Relaxed structures from a DFT study of an adlayer of CN on Si-terminated ZrSi2(021) (axes c < a < b)

They can include metastable forms and reference structures, such as a clean host or a free molecule. Learned potentials proposed many of the starting structures, and made any amorphous part.

A slab (CNSi36Zr18), relaxed in rev-vdW-DF2 with the first 30 atoms held:
56
Lattice="9.9472 0 0 -3.7619 9.2084 0 0 0 25" pbc="T T F"
Si 2.498 0.55 6
Si 4.559 3.619 6
Si 6.621 6.689 6
Si 7.399 1.712 6.352
Si -0.487 4.781 6.352
Si 1.575 7.851 6.352
Zr 9.669 0.187 7.045
Zr 1.783 3.256 7.045
Zr 3.845 6.326 7.045
Zr 4.782 1.242 7.301
Zr 6.844 4.311 7.301
Zr -1.041 7.381 7.301
Si -0.833 2.787 7.994
Si 1.229 5.856 7.994
Si 3.291 8.926 7.994
Si 2.007 0.879 8.345
Si 4.068 3.949 8.345
Si 6.13 7.018 8.345
Si 5.917 2.707 9.291
Si -1.969 5.777 9.291
Si 0.093 8.846 9.291
Si 8.756 0.8 9.642
Si 0.871 3.869 9.642
Si 2.932 6.939 9.642
Zr 3.141 2.345 10.335
Zr 5.202 5.414 10.335
Zr -2.683 8.484 10.335
Zr 6.14 0.33 10.591
Zr 8.202 3.4 10.591
Zr 0.316 6.469 10.591
Si 0.508 1.886 11.294
Si 2.577 4.96 11.276
Si 4.63 8.016 11.275
Si -0.392 9.172 11.64
Si 5.421 3.056 11.653
Si -2.479 6.104 11.653
Si 7.255 1.823 12.585
Si -0.645 4.872 12.586
Si 1.42 7.954 12.591
Si 2.288 2.973 12.99
Si 4.342 5.992 13.011
Si -3.588 9.034 12.992
Zr 4.609 1.394 13.612
Zr 6.64 4.449 13.648
Zr -1.248 7.483 13.612
Zr -0.375 2.479 13.921
Zr 1.679 5.556 13.868
Zr 3.738 8.621 13.867
Si 1.992 0.888 14.344
Si 3.902 4.073 14.557
Si 5.951 7.125 14.558
Si 7.024 1.947 14.924
Si -0.847 5.039 14.925
Si 1.206 8.099 14.93
C 1.001 1.554 15.742
N 0.133 2.139 16.308

A slab (CNSi36Zr18), relaxed in rev-vdW-DF2 with the first 30 atoms held:
56
Lattice="9.9472 0 0 -3.7619 9.2084 0 0 0 25" pbc="T T F"
Si 2.498 0.55 6
Si 4.559 3.619 6
Si 6.621 6.689 6
Si 7.399 1.712 6.352
Si -0.487 4.781 6.352
Si 1.575 7.851 6.352
Zr 9.669 0.187 7.045
Zr 1.783 3.256 7.045
Zr 3.845 6.326 7.045
Zr 4.782 1.242 7.301
Zr 6.844 4.311 7.301
Zr -1.041 7.381 7.301
Si -0.833 2.787 7.994
Si 1.229 5.856 7.994
Si 3.291 8.926 7.994
Si 2.007 0.879 8.345
Si 4.068 3.949 8.345
Si 6.13 7.018 8.345
Si 5.917 2.707 9.291
Si -1.969 5.777 9.291
Si 0.093 8.846 9.291
Si 8.756 0.8 9.642
Si 0.871 3.869 9.642
Si 2.932 6.939 9.642
Zr 3.141 2.345 10.335
Zr 5.202 5.414 10.335
Zr -2.683 8.484 10.335
Zr 6.14 0.33 10.591
Zr 8.202 3.4 10.591
Zr 0.316 6.469 10.591
Si 2.578 4.96 11.25
Si 0.523 1.884 11.292
Si 4.631 8.026 11.281
Si -2.494 6.126 11.65
Si 5.384 3.074 11.655
Si -0.411 9.172 11.661
Si 7.2 1.839 12.586
Si -0.683 4.911 12.582
Si 1.376 7.97 12.65
Si 2.263 2.94 12.989
Si 4.305 6.017 12.973
Si -3.621 9.061 12.98
Zr 4.554 1.428 13.642
Zr 6.606 4.483 13.645
Zr -0.464 2.511 13.844
Zr 1.659 5.509 13.817
Zr -1.288 7.545 13.751
Zr 3.71 8.644 13.872
Si 3.892 4.111 14.5
Si 5.899 7.129 14.527
Si 1.675 1.105 14.571
Si 6.999 1.978 14.933
Si -0.845 5.028 14.927
C 3.193 0.288 15.149
Si 1.354 7.927 15.104
N -0.316 8.293 15.671

A slab (CNSi36Zr18), relaxed in rev-vdW-DF2 with the first 30 atoms held:
56
Lattice="9.9472 0 0 -3.7619 9.2084 0 0 0 25" pbc="T T F"
Si 2.498 0.55 6
Si 4.559 3.619 6
Si 6.621 6.689 6
Si 7.399 1.712 6.352
Si -0.487 4.781 6.352
Si 1.575 7.851 6.352
Zr 9.669 0.187 7.045
Zr 1.783 3.256 7.045
Zr 3.845 6.326 7.045
Zr 4.782 1.242 7.301
Zr 6.844 4.311 7.301
Zr -1.041 7.381 7.301
Si -0.833 2.787 7.994
Si 1.229 5.856 7.994
Si 3.291 8.926 7.994
Si 2.007 0.879 8.345
Si 4.068 3.949 8.345
Si 6.13 7.018 8.345
Si 5.917 2.707 9.291
Si -1.969 5.777 9.291
Si 0.093 8.846 9.291
Si 8.756 0.8 9.642
Si 0.871 3.869 9.642
Si 2.932 6.939 9.642
Zr 3.141 2.345 10.335
Zr 5.202 5.414 10.335
Zr -2.683 8.484 10.335
Zr 6.14 0.33 10.591
Zr 8.202 3.4 10.591
Zr 0.316 6.469 10.591
Si 0.507 1.887 11.272
Si 2.579 4.962 11.273
Si 4.629 8.014 11.273
Si -0.393 9.173 11.648
Si 5.419 3.055 11.658
Si -2.479 6.105 11.658
Si 7.251 1.821 12.585
Si -0.643 4.876 12.585
Si 1.421 7.954 12.593
Si 2.293 2.978 12.982
Si 4.347 5.989 13.014
Si -3.59 9.029 12.981
Zr 4.609 1.392 13.628
Zr -1.245 7.484 13.627
Zr 6.646 4.444 13.653
Zr -0.366 2.473 13.877
Zr 1.684 5.554 13.867
Zr 3.742 8.619 13.867
Si 1.959 0.911 14.326
Si 3.904 4.07 14.558
Si 5.955 7.124 14.557
Si 7.048 1.946 14.928
Si -0.836 5.017 14.927
Si 1.215 8.092 14.933
N 1.004 1.551 15.698
C 0.195 2.093 16.403

A slab (CNSi36Zr18), relaxed in rev-vdW-DF2 with the first 30 atoms held:
56
Lattice="9.9472 0 0 -3.7619 9.2084 0 0 0 25" pbc="T T F"
Si 2.498 0.55 6
Si 4.559 3.619 6
Si 6.621 6.689 6
Si 7.399 1.712 6.352
Si -0.487 4.781 6.352
Si 1.575 7.851 6.352
Zr 9.669 0.187 7.045
Zr 1.783 3.256 7.045
Zr 3.845 6.326 7.045
Zr 4.782 1.242 7.301
Zr 6.844 4.311 7.301
Zr -1.041 7.381 7.301
Si -0.833 2.787 7.994
Si 1.229 5.856 7.994
Si 3.291 8.926 7.994
Si 2.007 0.879 8.345
Si 4.068 3.949 8.345
Si 6.13 7.018 8.345
Si 5.917 2.707 9.291
Si -1.969 5.777 9.291
Si 0.093 8.846 9.291
Si 8.756 0.8 9.642
Si 0.871 3.869 9.642
Si 2.932 6.939 9.642
Zr 3.141 2.345 10.335
Zr 5.202 5.414 10.335
Zr -2.683 8.484 10.335
Zr 6.14 0.33 10.591
Zr 8.202 3.4 10.591
Zr 0.316 6.469 10.591
Si 2.558 4.941 11.245
Si 0.513 1.884 11.28
Si 4.635 8.02 11.295
Si 5.436 3.031 11.658
Si -2.482 6.125 11.654
Si -0.419 9.2 11.667
Si 7.242 1.778 12.627
Si -0.654 4.885 12.577
Si 1.403 7.979 12.638
Si 4.353 6.005 12.835
Si -3.552 9.053 13.034
Si 2.236 2.92 13.054
Zr 6.67 4.449 13.62
Zr -1.259 7.517 13.62
Zr 4.565 1.397 13.676
Zr 1.715 5.591 13.826
Zr -0.387 2.472 13.873
Zr 3.728 8.457 14.016
Si 4.011 4.117 14.452
Si 6.035 7.05 14.464
Si 1.821 0.982 14.56
Si -0.813 5.016 14.914
Si 7.061 1.939 14.97
Si 1.066 8.168 15.002
C 3.434 6.627 15.285
N 3.291 5.412 15.576

A slab (C3N3Si36Zr18), relaxed in rev-vdW-DF2 with the first 30 atoms held:
60
Lattice="9.9472 0 0 -3.7619 9.2084 0 0 0 25" pbc="T T F"
Si 2.498 0.55 6
Si 4.559 3.619 6
Si 6.621 6.689 6
Si 7.399 1.712 6.352
Si -0.487 4.781 6.352
Si 1.575 7.851 6.352
Zr 9.669 0.187 7.045
Zr 1.783 3.256 7.045
Zr 3.845 6.326 7.045
Zr 4.782 1.242 7.301
Zr 6.844 4.311 7.301
Zr -1.041 7.381 7.301
Si -0.833 2.787 7.994
Si 1.229 5.856 7.994
Si 3.291 8.926 7.994
Si 2.007 0.879 8.345
Si 4.068 3.949 8.345
Si 6.13 7.018 8.345
Si 5.917 2.707 9.291
Si -1.969 5.777 9.291
Si 0.093 8.846 9.291
Si 8.756 0.8 9.642
Si 0.871 3.869 9.642
Si 2.932 6.939 9.642
Zr 3.141 2.345 10.335
Zr 5.202 5.414 10.335
Zr -2.683 8.484 10.335
Zr 6.14 0.33 10.591
Zr 8.202 3.4 10.591
Zr 0.316 6.469 10.591
Si 0.503 1.89 11.278
Si 2.564 4.959 11.278
Si 4.626 8.028 11.278
Si 5.463 3.012 11.621
Si -2.422 6.082 11.621
Si -0.361 9.151 11.622
Si 7.288 1.786 12.57
Si -0.597 4.855 12.569
Si 1.465 7.925 12.569
Si 2.259 2.937 12.967
Si 4.321 6.007 12.967
Si -3.565 9.076 12.967
Zr 4.633 1.342 13.592
Zr 6.695 4.412 13.593
Zr -1.191 7.481 13.593
Zr -0.378 2.481 13.906
Zr 1.683 5.551 13.906
Zr 3.746 8.62 13.906
Si 2.019 0.871 14.353
Si 4.081 3.941 14.353
Si 6.143 7.01 14.353
Si 7.023 1.965 14.911
Si -0.863 5.034 14.91
Si 1.199 8.104 14.91
C 1.009 1.55 15.738
C 3.07 4.619 15.738
C 5.132 7.689 15.738
N 0.141 2.133 16.303
N 2.203 5.202 16.305
N 4.264 8.272 16.303

A slab (C3N3Si36Zr18), relaxed in rev-vdW-DF2 with the first 30 atoms held:
60
Lattice="9.9472 0 0 -3.7619 9.2084 0 0 0 25" pbc="T T F"
Si 2.498 0.55 6
Si 4.559 3.619 6
Si 6.621 6.689 6
Si 7.399 1.712 6.352
Si -0.487 4.781 6.352
Si 1.575 7.851 6.352
Zr 9.669 0.187 7.045
Zr 1.783 3.256 7.045
Zr 3.845 6.326 7.045
Zr 4.782 1.242 7.301
Zr 6.844 4.311 7.301
Zr -1.041 7.381 7.301
Si -0.833 2.787 7.994
Si 1.229 5.856 7.994
Si 3.291 8.926 7.994
Si 2.007 0.879 8.345
Si 4.068 3.949 8.345
Si 6.13 7.018 8.345
Si 5.917 2.707 9.291
Si -1.969 5.777 9.291
Si 0.093 8.846 9.291
Si 8.756 0.8 9.642
Si 0.871 3.869 9.642
Si 2.932 6.939 9.642
Zr 3.141 2.345 10.335
Zr 5.202 5.414 10.335
Zr -2.683 8.484 10.335
Zr 6.14 0.33 10.591
Zr 8.202 3.4 10.591
Zr 0.316 6.469 10.591
Si 0.517 1.889 11.278
Si 2.564 4.964 11.256
Si 4.623 8.036 11.285
Si 5.437 3.027 11.618
Si -2.44 6.098 11.618
Si -0.372 9.154 11.631
Si 7.235 1.791 12.584
Si -0.627 4.883 12.567
Si 1.419 7.93 12.622
Si 2.251 2.899 12.988
Si 4.298 6.027 12.953
Si -3.585 9.087 12.985
Zr 4.583 1.363 13.622
Zr 6.675 4.437 13.586
Zr -1.209 7.529 13.673
Zr -0.444 2.495 13.852
Zr 1.687 5.52 13.85
Zr 3.714 8.618 13.918
Si 4.056 3.97 14.332
Si 6.106 7.023 14.354
Si 1.731 1.081 14.593
Si 7.011 1.988 14.93
Si -0.846 5.016 14.908
Si 1.316 7.988 15.083
C 3.274 0.224 15.15
C 3.062 4.64 15.729
N -0.346 8.232 15.729
C 5.132 7.706 15.759
N 2.21 5.236 16.305
N 4.303 8.311 16.355

A slab (C3N3Si36Zr18), relaxed in rev-vdW-DF2 with the first 30 atoms held:
60
Lattice="9.9472 0 0 -3.7619 9.2084 0 0 0 25" pbc="T T F"
Si 2.498 0.55 6
Si 4.559 3.619 6
Si 6.621 6.689 6
Si 7.399 1.712 6.352
Si -0.487 4.781 6.352
Si 1.575 7.851 6.352
Zr 9.669 0.187 7.045
Zr 1.783 3.256 7.045
Zr 3.845 6.326 7.045
Zr 4.782 1.242 7.301
Zr 6.844 4.311 7.301
Zr -1.041 7.381 7.301
Si -0.833 2.787 7.994
Si 1.229 5.856 7.994
Si 3.291 8.926 7.994
Si 2.007 0.879 8.345
Si 4.068 3.949 8.345
Si 6.13 7.018 8.345
Si 5.917 2.707 9.291
Si -1.969 5.777 9.291
Si 0.093 8.846 9.291
Si 8.756 0.8 9.642
Si 0.871 3.869 9.642
Si 2.932 6.939 9.642
Zr 3.141 2.345 10.335
Zr 5.202 5.414 10.335
Zr -2.683 8.484 10.335
Zr 6.14 0.33 10.591
Zr 8.202 3.4 10.591
Zr 0.316 6.469 10.591
Si 0.504 1.891 11.28
Si 2.567 4.957 11.263
Si 4.625 8.026 11.28
Si 5.464 3.011 11.625
Si -2.427 6.083 11.623
Si -0.364 9.155 11.623
Si 7.29 1.784 12.575
Si -0.607 4.852 12.568
Si 1.463 7.935 12.568
Si 2.269 2.937 12.985
Si 4.323 5.996 12.985
Si -3.565 9.075 12.967
Zr 4.636 1.344 13.599
Zr 6.694 4.408 13.599
Zr -1.194 7.483 13.589
Zr -0.371 2.479 13.911
Zr 1.672 5.558 13.85
Zr 3.749 8.613 13.911
Si 2.02 0.869 14.356
Si 4.068 3.948 14.393
Si 6.144 7.009 14.357
Si 7.024 1.963 14.919
Si -0.854 5.029 14.911
Si 1.206 8.096 14.91
C 1.007 1.539 15.744
C 2.736 4.845 15.746
C 5.14 7.693 15.744
N 0.139 2.12 16.31
N 3.636 4.24 16.277
N 4.274 8.278 16.309

A slab (C4N4Si36Zr18), relaxed in rev-vdW-DF2 with the first 30 atoms held:
62
Lattice="9.9472 0 0 -3.7619 9.2084 0 0 0 25" pbc="T T F"
Si 2.498 0.55 6
Si 4.559 3.619 6
Si 6.621 6.689 6
Si 7.399 1.712 6.352
Si -0.487 4.781 6.352
Si 1.575 7.851 6.352
Zr 9.669 0.187 7.045
Zr 1.783 3.256 7.045
Zr 3.845 6.326 7.045
Zr 4.782 1.242 7.301
Zr 6.844 4.311 7.301
Zr -1.041 7.381 7.301
Si -0.833 2.787 7.994
Si 1.229 5.856 7.994
Si 3.291 8.926 7.994
Si 2.007 0.879 8.345
Si 4.068 3.949 8.345
Si 6.13 7.018 8.345
Si 5.917 2.707 9.291
Si -1.969 5.777 9.291
Si 0.093 8.846 9.291
Si 8.756 0.8 9.642
Si 0.871 3.869 9.642
Si 2.932 6.939 9.642
Zr 3.141 2.345 10.335
Zr 5.202 5.414 10.335
Zr -2.683 8.484 10.335
Zr 6.14 0.33 10.591
Zr 8.202 3.4 10.591
Zr 0.316 6.469 10.591
Si 0.512 1.888 11.274
Si 2.563 4.956 11.283
Si 4.619 8.021 11.254
Si 5.469 3.006 11.622
Si -2.407 6.071 11.607
Si -0.364 9.144 11.604
Si 7.313 1.77 12.575
Si -0.568 4.837 12.568
Si 1.464 7.933 12.608
Si 2.273 2.951 13
Si 4.313 5.998 12.994
Si -3.563 9.071 12.965
Zr -1.218 7.474 13.535
Zr 4.571 1.347 13.565
Zr 6.679 4.439 13.57
Zr -0.385 2.476 13.885
Zr 1.666 5.565 13.94
Zr 3.734 8.618 13.941
Si 1.996 0.843 14.349
Si 6.153 7 14.326
Si 4.107 3.951 14.387
Si -0.901 5.055 14.899
Si 7.086 2.114 15.008
Si 1.171 8.019 15.069
C 6.01 0.611 15.313
C 1 1.528 15.743
C 5.186 7.656 15.749
N 4.796 0.464 15.823
C 3.053 4.57 15.769
N 0.124 2.089 16.316
N 2.161 5.093 16.349
N 4.34 8.184 16.39

A slab (C4N4Si36Zr18), relaxed in rev-vdW-DF2 with the first 30 atoms held:
62
Lattice="9.9472 0 0 -3.7619 9.2084 0 0 0 25" pbc="T T F"
Si 2.498 0.55 6
Si 4.559 3.619 6
Si 6.621 6.689 6
Si 7.399 1.712 6.352
Si -0.487 4.781 6.352
Si 1.575 7.851 6.352
Zr 9.669 0.187 7.045
Zr 1.783 3.256 7.045
Zr 3.845 6.326 7.045
Zr 4.782 1.242 7.301
Zr 6.844 4.311 7.301
Zr -1.041 7.381 7.301
Si -0.833 2.787 7.994
Si 1.229 5.856 7.994
Si 3.291 8.926 7.994
Si 2.007 0.879 8.345
Si 4.068 3.949 8.345
Si 6.13 7.018 8.345
Si 5.917 2.707 9.291
Si -1.969 5.777 9.291
Si 0.093 8.846 9.291
Si 8.756 0.8 9.642
Si 0.871 3.869 9.642
Si 2.932 6.939 9.642
Zr 3.141 2.345 10.335
Zr 5.202 5.414 10.335
Zr -2.683 8.484 10.335
Zr 6.14 0.33 10.591
Zr 8.202 3.4 10.591
Zr 0.316 6.469 10.591
Si 0.505 1.886 11.27
Si 2.565 4.963 11.282
Si 4.625 8.025 11.264
Si 5.456 3 11.633
Si -2.412 6.075 11.619
Si -0.345 9.164 11.64
Si 7.294 1.786 12.56
Si -0.581 4.853 12.585
Si 1.486 7.93 12.576
Si 2.278 2.934 12.992
Si 4.319 5.998 12.975
Si -3.578 9.065 12.954
Zr 6.711 4.403 13.592
Zr -1.196 7.469 13.573
Zr 4.63 1.352 13.677
Zr -0.348 2.478 13.889
Zr 1.683 5.562 13.935
Zr 3.755 8.604 13.881
Si 1.969 0.824 14.315
Si 6.149 7.004 14.348
Si 4.106 3.957 14.372
Si 7.103 1.957 14.896
Si -0.889 5.025 14.929
Si 1.264 8.026 15.017
C 1.015 1.528 15.729
C 5.148 7.688 15.739
C 3.089 4.591 15.772
C 4.548 0.286 16.046
N 4.285 1.423 16.28
N 0.167 2.135 16.297
N 2.207 5.135 16.346
N 4.271 8.251 16.308

A slab (C4N4Si36Zr18), relaxed in rev-vdW-DF2 with the first 30 atoms held:
62
Lattice="9.9472 0 0 -3.7619 9.2084 0 0 0 25" pbc="T T F"
Si 2.498 0.55 6
Si 4.559 3.619 6
Si 6.621 6.689 6
Si 7.399 1.712 6.352
Si -0.487 4.781 6.352
Si 1.575 7.851 6.352
Zr 9.669 0.187 7.045
Zr 1.783 3.256 7.045
Zr 3.845 6.326 7.045
Zr 4.782 1.242 7.301
Zr 6.844 4.311 7.301
Zr -1.041 7.381 7.301
Si -0.833 2.787 7.994
Si 1.229 5.856 7.994
Si 3.291 8.926 7.994
Si 2.007 0.879 8.345
Si 4.068 3.949 8.345
Si 6.13 7.018 8.345
Si 5.917 2.707 9.291
Si -1.969 5.777 9.291
Si 0.093 8.846 9.291
Si 8.756 0.8 9.642
Si 0.871 3.869 9.642
Si 2.932 6.939 9.642
Zr 3.141 2.345 10.335
Zr 5.202 5.414 10.335
Zr -2.683 8.484 10.335
Zr 6.14 0.33 10.591
Zr 8.202 3.4 10.591
Zr 0.316 6.469 10.591
Si 0.502 1.889 11.274
Si 2.568 4.956 11.284
Si 4.627 8.03 11.274
Si 5.468 3.009 11.635
Si -2.416 6.075 11.624
Si -0.352 9.147 11.624
Si 7.302 1.777 12.56
Si -0.583 4.847 12.577
Si 1.477 7.915 12.577
Si 2.275 2.936 12.99
Si 4.328 5.992 12.99
Si -3.556 9.07 12.972
Zr 4.635 1.328 13.576
Zr 6.709 4.416 13.576
Zr -1.177 7.472 13.593
Zr -0.392 2.46 13.908
Zr 1.697 5.542 13.929
Zr 3.76 8.641 13.908
Si 2.03 0.862 14.357
Si 4.119 3.914 14.382
Si 6.155 7.004 14.357
Si -0.86 5.024 14.921
Si 1.209 8.104 14.921
Si 7.111 1.905 15.031
C 1.026 1.54 15.748
C 5.148 7.676 15.748
C 3.096 4.602 15.757
N 0.144 2.1 16.311
N 2.221 5.19 16.303
N 4.295 8.28 16.312
C 6.366 2.407 16.651
N 5.822 2.775 17.619

A slab (C6N6Si36Zr18), relaxed in rev-vdW-DF2 with the first 30 atoms held:
66
Lattice="9.9472 0 0 -3.7619 9.2084 0 0 0 25" pbc="T T F"
Si 2.498 0.55 6
Si 4.559 3.619 6
Si 6.621 6.689 6
Si 7.399 1.712 6.352
Si -0.487 4.781 6.352
Si 1.575 7.851 6.352
Zr 9.669 0.187 7.045
Zr 1.783 3.256 7.045
Zr 3.845 6.326 7.045
Zr 4.782 1.242 7.301
Zr 6.844 4.311 7.301
Zr -1.041 7.381 7.301
Si -0.833 2.787 7.994
Si 1.229 5.856 7.994
Si 3.291 8.926 7.994
Si 2.007 0.879 8.345
Si 4.068 3.949 8.345
Si 6.13 7.018 8.345
Si 5.917 2.707 9.291
Si -1.969 5.777 9.291
Si 0.093 8.846 9.291
Si 8.756 0.8 9.642
Si 0.871 3.869 9.642
Si 2.932 6.939 9.642
Zr 3.141 2.345 10.335
Zr 5.202 5.414 10.335
Zr -2.683 8.484 10.335
Zr 6.14 0.33 10.591
Zr 8.202 3.4 10.591
Zr 0.316 6.469 10.591
Si 0.486 1.86 11.268
Si 2.577 4.977 11.274
Si 4.63 8.03 11.267
Si 5.477 2.972 11.579
Si -2.402 6.093 11.61
Si -0.357 9.164 11.636
Si -0.585 4.835 12.603
Si 1.45 7.935 12.638
Si 7.283 1.799 12.678
Si 2.237 2.954 12.982
Si 4.326 6.068 12.972
Si -3.587 9.049 12.986
Zr 6.587 4.456 13.445
Zr 4.654 1.419 13.607
Zr -1.25 7.5 13.591
Zr -0.37 2.478 13.89
Zr 1.659 5.609 13.919
Zr 3.776 8.61 13.94
Si 2.017 0.881 14.313
Si 4.021 3.981 14.294
Si 6.228 6.901 14.755
Si 1.171 8.054 15.135
Si -1.063 4.736 15.165
C 5.903 0.406 15.269
C -0.215 6.333 15.348
Si 7.244 2.584 15.441
N 6.085 5.32 15.641
C 1.117 1.593 15.758
N 5.773 1.602 15.775
C 7.064 4.443 15.752
C 3.099 4.631 15.753
N -0.343 7.52 15.922
C 5.249 8.014 15.866
N 4.521 8.844 16.301
N 2.31 5.252 16.379
N 0.401 2.229 16.451

A slab (C6N6Si36Zr18), relaxed in rev-vdW-DF2 with the first 30 atoms held:
66
Lattice="9.9472 0 0 -3.7619 9.2084 0 0 0 25" pbc="T T F"
Si 2.498 0.55 6
Si 4.559 3.619 6
Si 6.621 6.689 6
Si 7.399 1.712 6.352
Si -0.487 4.781 6.352
Si 1.575 7.851 6.352
Zr 9.669 0.187 7.045
Zr 1.783 3.256 7.045
Zr 3.845 6.326 7.045
Zr 4.782 1.242 7.301
Zr 6.844 4.311 7.301
Zr -1.041 7.381 7.301
Si -0.833 2.787 7.994
Si 1.229 5.856 7.994
Si 3.291 8.926 7.994
Si 2.007 0.879 8.345
Si 4.068 3.949 8.345
Si 6.13 7.018 8.345
Si 5.917 2.707 9.291
Si -1.969 5.777 9.291
Si 0.093 8.846 9.291
Si 8.756 0.8 9.642
Si 0.871 3.869 9.642
Si 2.932 6.939 9.642
Zr 3.141 2.345 10.335
Zr 5.202 5.414 10.335
Zr -2.683 8.484 10.335
Zr 6.14 0.33 10.591
Zr 8.202 3.4 10.591
Zr 0.316 6.469 10.591
Si 0.503 1.888 11.251
Si 2.564 4.957 11.251
Si 4.626 8.027 11.252
Si 5.476 3.006 11.646
Si -2.408 6.075 11.646
Si -0.347 9.144 11.646
Si 7.324 1.789 12.568
Si -0.56 4.859 12.567
Si 1.501 7.929 12.567
Si 2.256 2.91 12.969
Si 4.319 5.978 12.968
Si -3.565 9.047 12.968
Zr 4.624 1.319 13.654
Zr 6.686 4.388 13.654
Zr -1.199 7.458 13.654
Zr -0.351 2.473 13.872
Zr 1.712 5.544 13.871
Zr 3.774 8.612 13.872
Si 1.975 0.85 14.291
Si 4.036 3.92 14.291
Si 6.1 6.988 14.29
Si 7.157 1.848 14.988
Si -0.727 4.917 14.988
Si 1.334 7.987 14.988
C 1.025 1.487 15.738
C 3.088 4.559 15.738
C 5.152 7.627 15.737
C 4.544 0.234 15.997
C 6.604 3.304 15.996
C -1.279 6.374 15.995
N 4.261 1.368 16.22
N 6.322 4.438 16.22
N -1.561 7.508 16.219
N 0.15 2.017 16.334
N 2.214 5.091 16.333
N 4.276 8.157 16.332

A slab (C6N6Si36Zr18), relaxed in rev-vdW-DF2 with the first 30 atoms held:
66
Lattice="9.9472 0 0 -3.7619 9.2084 0 0 0 25" pbc="T T F"
Si 2.498 0.55 6
Si 4.559 3.619 6
Si 6.621 6.689 6
Si 7.399 1.712 6.352
Si -0.487 4.781 6.352
Si 1.575 7.851 6.352
Zr 9.669 0.187 7.045
Zr 1.783 3.256 7.045
Zr 3.845 6.326 7.045
Zr 4.782 1.242 7.301
Zr 6.844 4.311 7.301
Zr -1.041 7.381 7.301
Si -0.833 2.787 7.994
Si 1.229 5.856 7.994
Si 3.291 8.926 7.994
Si 2.007 0.879 8.345
Si 4.068 3.949 8.345
Si 6.13 7.018 8.345
Si 5.917 2.707 9.291
Si -1.969 5.777 9.291
Si 0.093 8.846 9.291
Si 8.756 0.8 9.642
Si 0.871 3.869 9.642
Si 2.932 6.939 9.642
Zr 3.141 2.345 10.335
Zr 5.202 5.414 10.335
Zr -2.683 8.484 10.335
Zr 6.14 0.33 10.591
Zr 8.202 3.4 10.591
Zr 0.316 6.469 10.591
Si 0.519 1.887 11.247
Si 2.562 4.956 11.303
Si 4.634 8.035 11.32
Si 5.513 3.042 11.589
Si -0.384 9.11 11.58
Si -2.434 6.071 11.67
Si 1.453 7.939 12.616
Si 7.258 1.799 12.673
Si -0.639 4.911 12.656
Si 2.231 2.991 12.92
Si 4.274 5.997 13.041
Si -3.647 9.096 12.957
Zr 4.523 1.389 13.369
Zr -1.239 7.618 13.631
Zr 6.59 4.311 13.745
Zr -0.333 2.563 13.866
Zr 1.635 5.567 13.998
Zr 3.689 8.663 13.966
Si 6.115 7.036 14.352
Si 2.016 1.149 14.641
Si 3.946 3.727 14.608
C 8.192 3.432 15.297
C -0.486 6.254 15.327
Si 1.324 8.589 15.326
Si 6.505 1.628 15.413
N 3.56 1.972 15.428
N 0.065 7.389 15.54
C 4.678 1.191 15.674
N 6.902 3.324 15.719
C 5.177 7.724 15.787
Si -0.338 4.498 15.867
C 3.175 4.832 15.872
N 2.429 5.664 16.27
N 4.432 8.286 16.512
C 0.077 4.307 17.644
N 0.329 4.122 18.766

A slab (C6N6Si36Zr18), relaxed in rev-vdW-DF2 with the first 30 atoms held:
66
Lattice="9.9472 0 0 -3.7619 9.2084 0 0 0 25" pbc="T T F"
Si 2.498 0.55 6
Si 4.559 3.619 6
Si 6.621 6.689 6
Si 7.399 1.712 6.352
Si -0.487 4.781 6.352
Si 1.575 7.851 6.352
Zr 9.669 0.187 7.045
Zr 1.783 3.256 7.045
Zr 3.845 6.326 7.045
Zr 4.782 1.242 7.301
Zr 6.844 4.311 7.301
Zr -1.041 7.381 7.301
Si -0.833 2.787 7.994
Si 1.229 5.856 7.994
Si 3.291 8.926 7.994
Si 2.007 0.879 8.345
Si 4.068 3.949 8.345
Si 6.13 7.018 8.345
Si 5.917 2.707 9.291
Si -1.969 5.777 9.291
Si 0.093 8.846 9.291
Si 8.756 0.8 9.642
Si 0.871 3.869 9.642
Si 2.932 6.939 9.642
Zr 3.141 2.345 10.335
Zr 5.202 5.414 10.335
Zr -2.683 8.484 10.335
Zr 6.14 0.33 10.591
Zr 8.202 3.4 10.591
Zr 0.316 6.469 10.591
Si 2.568 4.952 11.23
Si 4.623 8.03 11.243
Si 0.499 1.891 11.256
Si 5.502 3.023 11.633
Si -2.403 6.089 11.627
Si -0.355 9.142 11.646
Si -0.567 4.841 12.549
Si 1.491 7.899 12.554
Si 7.298 1.813 12.657
Si 4.304 6.027 12.941
Si 2.251 2.9 12.957
Si -3.547 9.113 12.974
Zr 4.661 1.378 13.597
Zr 6.641 4.501 13.618
Zr -1.233 7.488 13.636
Zr 1.697 5.519 13.818
Zr -0.38 2.493 13.939
Zr 3.747 8.598 13.859
Si 4.011 3.939 14.264
Si 6.089 7.073 14.271
Si 2.045 0.884 14.361
Si -0.733 4.959 14.977
Si 1.175 7.826 15.033
C 5.724 0.163 15.346
Si 7.247 2.365 15.36
C 3.065 4.575 15.715
C 5.2 7.805 15.707
N 5.83 1.362 15.767
C 1.079 1.548 15.784
C -1.284 6.4 16.01
C 6.568 3.921 16.127
N 6.15 5.028 16.207
N -1.497 7.548 16.249
N 2.224 5.129 16.338
N 4.379 8.45 16.27
N 0.281 2.113 16.449
